Relaxed structures: amorphous Si93Zr7 oxynitride with 82% N

A learned potential made each cell by melting and quenching, and DFT then relaxed it at 0 K.

A cell of the glass, with its volume free (N48O10Si38Zr3), relaxed in r2SCAN+rVV10:
99
Lattice="10.2935 0 0 0 10.2935 0 0 0 10.2935" pbc="T T T"
Si 0.196 2.897 0.048
N 5.027 7.876 0.292
N 5.069 4.924 0.381
N 2.28 8.37 0.419
Si 0.956 9.437 0.396
Si 2.545 1.416 0.471
Si 2.186 6.803 0.933
Si 3.801 9.064 0.933
N 7.845 1.215 1.142
N 9.819 8.826 1.142
O 5.576 2.416 1.196
Si 4.937 6.436 1.245
N 1.31 0.568 1.298
N 2.946 2.817 1.29
O 8.943 5.64 1.317
Si 4.444 3.576 1.399
N 7.283 8.719 1.368
Si 8.489 9.951 1.608
N 10.239 3.147 1.716
Si 9.669 7.227 1.923
N 3.444 6.463 2.052
N 0.94 6.658 2.091
Si 6.832 2.164 2.199
Si 9.132 4.189 2.428
O 6.244 6.436 2.539
N 4.041 9.333 2.534
N 7.477 3.768 2.701
Si 7.221 7.861 2.881
Zr 1.569 1.853 3.034
N 4.787 4.248 3.001
Si 2.187 6.266 3.239
N 8.809 7.491 3.339
O 8.684 10.259 3.255
Si 6.307 4.818 3.477
N 6.312 1.349 3.623
N 2.059 4.609 3.67
O 9.641 4.864 3.807
N 3.463 2.167 4.015
Si 4.725 9.08 3.958
Si 3.545 3.846 4.126
N 6.497 8.883 4.083
Si 7.357 0.129 4.241
N 1.085 0.203 4.516
N 1.99 7.377 4.493
Zr 0.268 8.673 4.472
Si 4.885 1.532 4.639
Si 0.631 4.316 4.649
N 0.665 2.681 4.805
N 6.383 5.186 5.14
O 4.496 7.833 5.07
N 4.466 10.257 5.211
N 3.828 4.387 5.694
Si 0.921 1.355 5.788
Si 3.042 7.598 5.821
N 7.63 0.245 5.889
O 5.421 2.264 6.012
N 0.842 5.297 6.018
N 8.242 3.153 6.065
Si 7.582 4.6 6.271
Si 5.058 5.518 6.404
N 10.114 8.136 6.398
Si 2.521 5.062 6.582
Zr 6.192 9.107 6.614
Si 3.396 10.274 6.634
Si 8.289 1.636 6.739
N 2.407 1.4 6.847
Si 10.092 6.438 6.791
N 2.387 8.888 6.755
N 3.529 6.408 6.927
N 9.992 1.188 7.005
N 8.459 5.954 6.975
O 6.021 6.891 7.055
Si 5.757 2.624 7.542
N 5.967 4.395 7.674
Si 0.974 8.452 7.705
N 4.7 9.99 7.708
N 2.236 4.171 7.989
Si 7.396 6.903 8.019
Si 2.745 2.558 8.124
N 7.151 1.748 8.16
N 0.755 6.75 8.239
N 7.25 8.522 8.513
Si 0.283 0.96 8.571
N 4.43 2.24 8.61
N 0.678 9.639 8.941
Si 1.274 5.265 8.956
Si 4.79 0.576 9.137
N 1.586 2.042 9.37
N 10.178 4.443 9.523
Si 6.271 4.687 9.459
N 7.393 6.029 9.478
N 9.49 1.716 9.601
Si 7.834 1.942 9.784
O 6.102 0.025 9.928
N 7.554 3.642 10.02
Si 8.639 4.976 10.038
Si 6.491 8.725 10.098
O 2.267 5.626 10.157
N 3.637 0.235 10.288

A cell of the glass, with its volume free (N50O11Si40Zr3), relaxed in r2SCAN+rVV10:
104
Lattice="10.5756 0 0 0 10.5756 0 0 0 10.5756" pbc="T T T"
N 3.922 6.614 0.094
N 3.518 3.517 0.223
Si 2.923 5.144 0.333
N 1.688 1.161 0.467
O 6.864 0.46 0.634
O 1.269 7.202 0.601
O 5.18 9.066 0.603
N 6.419 3.231 0.863
N 9.135 7.562 0.971
Si 7.93 6.303 1.096
Si 4.863 7.58 1.24
N 9.881 10.105 1.207
Si 9.285 3.345 1.335
Si 6.951 1.764 1.608
N 0.363 3.272 1.615
O 6.384 6.881 1.558
N 2.279 5.417 1.931
Si 1.309 1.809 2.01
N 8.583 1.897 2.035
N 8.682 4.902 2.078
Si 1.903 7.116 2.093
Si 9.711 8.695 2.184
Si 9.46 0.533 2.537
N 3.525 7.843 2.455
Si 1.387 4.185 2.674
N 5.878 1.679 2.891
O 3.413 0.019 3.032
N 2.346 2.763 2.978
N 0.515 7.832 2.955
N 0.436 0.898 3.193
N 8.841 9.723 3.42
Si 4.83 0.621 3.698
Si 9.31 4.678 3.735
Si 3.699 9.074 3.656
N 5.546 4.715 4.006
N 0.446 4.867 3.968
Si 5.711 2.956 4.134
N 5.305 9.562 4.14
O 9.256 3.117 4.178
Si 2.81 2.589 4.59
Si 0.49 7.984 4.675
Si 0.838 0.472 4.805
N 4.377 1.943 4.751
N 8.406 5.409 5.031
Si 6.631 5.595 5.02
N 1.394 9.407 5.031
N 2.823 4.223 5.081
N 6.815 7.323 5.151
N 2.795 8.947 5.158
Si 8.808 9.729 5.164
N 6.838 2.538 5.304
Si 1.383 5.086 5.408
N 9.528 8.146 5.404
Si 4.433 4.724 5.521
N 1.391 6.785 5.454
Si 6.11 8.855 5.496
N 1.858 1.583 5.634
N 9.892 0.432 5.697
O 4.002 6.401 5.722
Si 8.381 6.997 5.852
Zr 8.581 2.979 6.029
Si 2.831 7.435 6.079
N 7.37 9.876 6.114
N 6.021 4.976 6.528
O 5 8.714 6.697
Zr 5.451 2.503 6.838
N 1.178 4.745 7.118
N 4.137 0.691 7.194
Si 2.506 1.091 7.209
Si 10.235 0.379 7.413
O 8.225 6.8 7.451
O 3.886 4.36 7.614
N 1.376 10.428 7.716
Si 7.587 0.006 7.824
N 7.635 1.779 7.767
Si 4.724 9.858 7.849
N 8.73 4.203 7.861
N 2.295 7.333 7.922
Si 5.355 5.107 8.037
Si 2.347 3.943 8.169
N 10.333 1.83 8.319
Si 1.107 5.986 8.336
N 9.119 10.042 8.308
O 5.056 6.653 8.39
N 2.476 2.303 8.486
Si 8.73 5.734 8.586
Si 1.889 9.035 8.556
Si 8.932 2.677 8.657
N 6.176 10.069 8.747
N 3.604 9.096 8.959
N 5.858 3.855 9.118
N 10.234 6.435 9.089
Si 3.802 7.368 9.111
N 2.025 5.059 9.439
N 0.631 8.911 9.64
Zr 10.554 0.215 10.02
Si 7.255 4.028 10.15
N 7.745 5.675 10.068
Si 2.901 1.945 10.17
N 4.539 1.288 10.287
N 8.748 3.148 10.28
Si 10.473 7.554 10.371
Si 5.613 10.449 10.352
Si 5.068 2.955 10.459

A cell of the glass, with its volume free (N50O11Si40Zr3), relaxed in r2SCAN+rVV10:
104
Lattice="10.7257 0 0 0 10.7257 0 0 0 10.7257" pbc="T T T"
N 5.816 7.065 0.05
Si 4.879 8.569 0.104
Si 2.572 10.061 0.384
N 3.198 8.485 0.502
N 0.821 9.576 0.533
Si 10.352 0.079 0.928
Si 0.347 4.037 0.876
Si 8.12 3.895 1.017
N 3.265 0.681 1.135
O 4.476 4.111 1.148
N 8.078 5.636 1.101
N 0.24 5.684 1.122
Si 5.048 0.533 1.167
Si 2.97 4.704 1.179
O 5.44 9.681 1.16
O 8.93 10.112 1.309
N 9.658 3.326 1.535
N 1.881 3.38 1.456
Si 6.734 6.679 1.496
Zr 1.278 7.546 1.456
Si 9.536 6.118 1.94
N 0.442 1.127 2.021
Si 2.106 1.718 2.007
N 6.91 3.276 2.055
N 9.862 7.784 2.061
O 7.262 8.097 2.08
O 2.762 5.892 2.311
Si 8.634 8.905 2.348
Si 5.508 4.223 2.408
N 5.512 1.087 2.709
N 5.877 5.872 2.749
Si 9.979 2.199 2.78
N 8.587 1.294 3.213
Si 6.986 1.946 3.176
O 2.834 1.528 3.441
N 1.424 7.803 3.415
N 9.526 5.746 3.603
Si 4.152 0.509 3.736
N 4.661 4.045 3.916
Si 2.411 6.526 3.894
N 3.871 9.622 3.933
N 8.895 9.335 3.973
N 10.583 3.051 4.094
Si 10.463 4.686 4.436
Si 5.21 5.692 4.371
Zr 10.192 7.692 4.368
Si 9.115 0.185 4.532
N 3.919 6.841 4.646
O 6.616 2.562 4.662
N 1.303 5.574 4.845
N 0.152 0.365 4.931
Si 4.561 8.475 4.913
O 6.186 8.051 5.032
Si 5.023 2.796 5.051
N 4.552 1.178 5.254
N 6.203 5.564 5.815
Si 1.211 10.192 5.832
N 8.57 0.976 5.876
Zr 0.001 2.145 6.014
N 8.635 7.022 6.019
N 0.73 8.619 6.078
N 1.787 3.22 6.245
N 10.185 4.536 6.21
Si 6.954 7.127 6.178
Si 1.199 4.827 6.382
Si 4.063 0.154 6.494
N 4.379 9.192 6.524
N 4.592 3.559 6.56
N 2.289 0.379 6.816
Si 5.984 4.373 7.037
Si 9.318 5.836 6.984
Si 7.969 1.664 7.229
Si 3.087 3.494 7.249
N 7.221 3.184 7.387
O 10.598 6.591 7.635
Si 0.285 8.138 7.62
N 6.419 7.539 7.785
N 2.145 5.124 7.864
Si 4.952 8.452 7.934
N 4.548 0.83 8.008
N 9.592 1.856 8.025
O 8.6 5.297 8.322
N 7.471 0.423 8.43
Si 2.872 0.98 8.441
N 10.254 9.517 8.52
N 4.144 7.055 8.625
N 2.749 2.691 8.744
N 6.034 4.893 8.728
Si 9.217 0.196 8.79
Si 7.575 4.128 8.793
N 1.492 7.914 8.886
Si 2.597 6.551 9.007
Si 5.827 0.283 9.079
Si 5.748 6.518 9.095
Si 1.831 4.025 9.322
N 5.201 9.42 9.333
Si 0.962 9.436 9.5
N 2.172 10.635 9.508
Si 9.729 2.507 9.659
N 0.309 3.592 9.906
N 8.225 3.313 10.105
N 9.852 0.895 10.249
N 2.552 5.294 10.3
O 5.689 1.121 10.503

A cell of the glass, with its volume free (N50O11Si40Zr3), relaxed in r2SCAN+rVV10:
104
Lattice="10.5551 0 0 0 10.5551 0 0 0 10.5551" pbc="T T T"
O 0.396 9.594 0.038
Si 8.919 2.848 0.265
N 3.747 10.49 0.336
N 2.56 7.959 0.495
Si 4.055 8.799 0.614
N 5.221 3.437 0.906
Si 3.506 3.656 0.927
Si 1.171 1.633 0.993
N 1.159 5.808 0.984
N 7.227 7.933 1.028
Si 6.192 2.048 1.118
Si 5.548 5.105 1.243
N 10.281 2.516 1.255
N 3.786 5.362 1.441
N 7.771 2.503 1.48
N 2.758 2.207 1.571
Si 2.615 6.651 1.607
Si 10.369 9.671 1.586
Si 3.744 0.765 1.876
N 8.885 10.51 1.91
O 8.938 5.998 1.954
Si 10.482 6.387 2.118
N 4.867 8.742 2.083
N 0.982 0.296 2.178
Si 9.111 1.632 2.233
Zr 6.893 9.641 2.247
N 5.356 1.162 2.317
N 0.005 8.13 2.296
Si 7.626 6.942 2.352
N 6.444 5.674 2.638
N 2.605 7.593 3.093
Si 3.827 8.742 3.385
N 3.316 10.506 3.438
N 7.619 8.207 3.588
Si 1.012 7.841 3.695
Si 1.616 0.099 3.787
N 9.192 2.12 3.809
N 0.531 6.173 3.753
O 6.861 0.636 4.253
Si 6.56 5.102 4.289
Zr 5.011 1.804 4.393
N 5.373 3.863 4.485
N 1.031 9.217 4.706
Si 8.31 1.096 4.843
N 8.262 4.87 4.828
O 4.468 8.296 4.769
Si 9.277 3.45 4.93
N 3.152 2.666 5.03
N 1 1.043 5.089
Si 1.054 5.405 5.219
Si 7.968 8.747 5.2
N 0.427 3.759 5.257
N 9.006 10.159 5.304
Si 3.912 4.134 5.42
N 2.807 5.451 5.598
N 6.376 6.304 5.561
Si 1.595 2.508 5.719
Si 0.107 10.299 5.749
Si 5.439 7.707 5.914
N 8.342 2.388 5.99
N 6.459 9.12 6.128
Si 8.052 6.034 6.165
N 8.676 7.627 6.245
N 0.396 6.288 6.447
N 5.624 1.661 6.572
Si 6.043 10.471 7.089
Si 7.271 2.15 7.225
N 4.297 4.268 7.158
Si 3.482 5.814 7.246
N 4.394 7.318 7.237
O 0.009 0.082 7.436
N 1.733 2.301 7.449
N 8.3 5.219 7.711
N 7.473 0.547 7.831
Si 5.008 2.881 7.804
Si 0.874 6.51 7.943
O 9.882 2.787 8.001
Zr 8.961 8.425 8.231
N 4.865 10.033 8.21
Si 0.39 1.523 8.254
N 6.59 3.267 8.359
Si 9.516 4.289 8.472
Si 4.128 8.49 8.461
N 2.432 6.114 8.589
O 2.56 8.983 8.72
O 7.354 7.442 8.789
O 0.344 5.05 8.924
N 0.233 7.703 8.943
N 4.12 1.998 8.965
Si 2.485 2.446 8.993
Si 7.222 4.712 9.118
Si 7.733 0.465 9.511
Si 4.724 0.526 9.6
O 8.381 9.588 9.721
N 1.26 1.48 9.768
O 8.896 1.536 9.816
N 8.663 4.222 9.94
N 4.96 8.09 9.924
Si 1.432 8.555 9.867
N 2.573 3.833 10.036
Si 1.69 5.239 9.951
Si 6.49 7.359 10.158
N 6.266 5.625 10.259
N 6.28 0.845 10.362

A cell of the glass, with its volume free (N50O11Si40Zr3), relaxed in r2SCAN+rVV10:
104
Lattice="10.7299 0 0 0 10.7299 0 0 0 10.7299" pbc="T T T"
N 1.791 1.953 0.086
Si 5.519 3.44 0.145
Si 0.802 3.351 0.437
N 0.999 9.186 0.392
O 5.027 9.605 0.371
N 5.706 1.713 0.581
Si 8.571 7.719 0.592
Zr 3.236 8.769 0.592
N 10.242 6.966 0.793
Si 1.496 0.431 0.891
Si 3.111 5.645 0.859
O 6.852 3.97 1.004
N 1.8 4.586 1.028
N 4.501 4.614 1.005
N 8.901 9.417 0.977
N 7.241 7.253 1.373
Si 10.469 9.435 1.637
N 2.961 10.707 1.554
N 0.082 0.398 1.877
N 3.401 7.013 1.855
N 0.15 3.087 2.044
Si 6.378 1.579 2.206
Si 5.779 4.442 2.176
Si 9.952 1.727 2.547
Si 10.503 6.693 2.539
N 8.111 1.797 2.573
Si 1.359 4.227 2.646
N 5.581 0.105 2.924
N 5.471 2.859 2.916
O 9.267 5.669 2.929
Si 6.671 7.182 2.88
N 0.09 8.395 3.057
Si 3.665 10.586 3.06
O 0.937 5.727 3.185
N 6.328 5.556 3.255
Si 3.763 7.549 3.427
N 5.394 8.166 3.441
N 2.708 3.771 3.603
N 2.937 9.062 3.758
Si 4.048 2.688 3.863
Si 7.979 5.539 3.902
Si 6.125 9.589 3.861
N 3.486 1.101 4.207
Si 8.306 2.448 4.205
N 9.903 1.889 4.296
N 7.825 7.21 4.326
Si 1.218 8.962 4.347
N 3.451 6.4 4.639
N 7.876 4.058 4.685
Si 3.312 4.716 4.93
N 1.038 10.601 4.929
N 7.092 1.871 5.208
N 4.652 3.664 5.172
N 7.024 9.638 5.284
Si 6.355 3.483 5.409
Si 2.473 0.704 5.544
Si 0.137 1.254 5.523
N 1.088 7.669 5.63
Si 7.648 7.875 5.87
Si 6.748 0.458 6.049
N 1.584 2.131 6.009
Si 2.449 6.667 6.017
N 2.214 4.922 6.262
N 5.332 1.112 6.704
N 3.134 10.371 6.734
N 6.477 7.061 6.816
N 9.089 7.782 6.869
N 10.114 1.039 7.019
O 6.445 3.984 6.966
Si 0.07 7.954 7.023
Si 1.545 3.531 7.063
N 3.44 7.309 7.224
O 7.582 0.43 7.459
O 0.008 3.914 7.546
Si 4.523 0.004 7.612
Si 5.157 7.754 7.558
N 0.638 9.409 7.552
O 5.39 9.362 7.751
Si 2.211 9.748 8.045
Si 8.845 1.234 8.081
Zr 6.264 2.319 8.207
Si 0.106 0.078 8.265
O 2.478 3.065 8.387
N 8.35 2.751 8.537
Zr 6.454 5.479 8.457
Si 9.082 7.093 8.516
Si 9.526 4.016 8.702
N 8.569 5.471 8.699
N 0.099 7.159 8.669
N 1.651 0.467 8.791
Si 3.354 7.228 8.957
N 5.033 6.889 9.085
N 4.332 0.9 9.162
N 3.008 8.885 9.226
N 9.488 0.171 9.289
Si 2.632 1.71 9.306
N 5.474 3.804 9.273
N 8.34 8.148 9.631
O 6.981 10.678 9.91
O 10.415 3.737 10.066
Si 8.408 9.854 10.097
N 2.378 6.648 10.252
Si 0.721 7.472 10.297
Si 5.439 0.268 10.44

A cell of the glass, with its volume free (N50O11Si40Zr3), relaxed in r2SCAN+rVV10:
104
Lattice="10.4216 0 0 0 10.4216 0 0 0 10.4216" pbc="T T T"
N 3.304 4.347 0.054
N 1.975 6.433 0.061
Si 6.005 7.519 0.147
N 4.107 1.54 0.171
N 2.787 9.499 0.193
Si 0.681 1.971 0.335
Si 4.556 3.21 0.266
N 0.668 3.745 0.501
Si 6.687 4.456 0.49
O 0.102 9.091 0.516
Si 7.914 1.105 0.622
N 8.077 9.827 0.58
O 8.138 3.742 0.711
Si 2.981 7.845 0.709
N 6.957 6.159 0.805
Si 1.949 4.813 0.988
Si 3.096 0.524 1.193
Si 9.622 3.874 1.406
N 5.572 3.696 1.536
N 5.981 8.648 1.519
N 1.62 1.368 1.718
N 9.483 5.437 2.149
Si 8.075 6.476 2.107
O 8.797 7.938 2.061
Si 10.251 8.803 2.097
Si 7.348 9.614 2.087
N 7.337 1.01 2.234
N 3.294 7.935 2.398
N 4.042 0.058 2.579
Si 4.691 8.866 2.64
N 9.891 2.805 2.713
N 1.926 5.17 2.71
N 0.81 7.72 2.95
Si 0.484 1.448 3.038
N 10.141 10.274 2.958
Si 0.433 6.05 3.112
Si 5.434 3.805 3.217
N 4.791 5.388 3.547
O 7.283 6.335 3.573
Si 7.218 1.716 3.818
N 4.311 2.721 3.825
N 7.001 3.426 3.847
Si 2.285 8.007 3.839
N 7.734 9.277 3.814
Si 4.416 1.059 3.919
Si 3.131 5.251 4.073
Si 5.772 6.617 4.244
N 5.329 8.344 4.164
Zr 8.945 4.02 4.289
Si 9.063 10.165 4.261
N 6.003 0.702 4.523
N 10.191 5.824 4.586
O 0.815 1.581 4.688
N 8.662 1.468 4.77
N 2.909 6.794 4.885
O 2.13 9.181 4.95
Si 6.428 9.496 4.916
N 3.582 0.755 5.352
N 2.907 4.279 5.433
Si 10.049 1.208 5.799
N 9.727 9.878 5.803
N 5.525 6.413 5.954
Zr 4.01 2.557 6.176
Si 10.012 5.956 6.231
Si 3.03 9.855 6.186
N 9.121 4.467 6.307
Si 3.915 7.015 6.303
N 6.923 9.234 6.575
O 5.765 3.791 6.809
Si 2.254 4.65 6.928
N 4.127 8.613 6.857
Si 8.73 9.105 6.954
N 9.059 7.343 7.063
N 1.068 5.839 7.151
Si 5.715 5.368 7.261
N 10.352 1.778 7.357
N 2.336 0.149 7.559
N 2.424 3.107 7.611
N 3.863 5.748 7.797
Si 5.663 8.874 7.776
Si 1.588 1.693 7.913
N 5.138 1.681 7.913
Si 8.577 4.237 7.866
N 7.963 2.638 8.099
N 7.242 5.398 8.058
Si 6.268 2.866 8.195
Si 7.934 6.911 8.429
N 8.957 10.02 8.458
Si 9.126 1.382 8.552
O 1.206 8.512 8.697
N 6.469 7.76 8.845
O 9.605 4.937 8.899
Zr 0.389 6.68 8.982
O 5.102 9.762 9.045
Si 1.93 9.903 9.13
Si 5.184 0.895 9.391
N 1.418 1.127 9.511
N 5.752 3.86 9.543
Si 3.544 5.823 9.594
N 8.992 7.435 9.663
Si 9.139 9.096 9.949
O 6.678 1.334 9.985
N 9.416 1.635 10.298
N 4.363 7.089 10.38
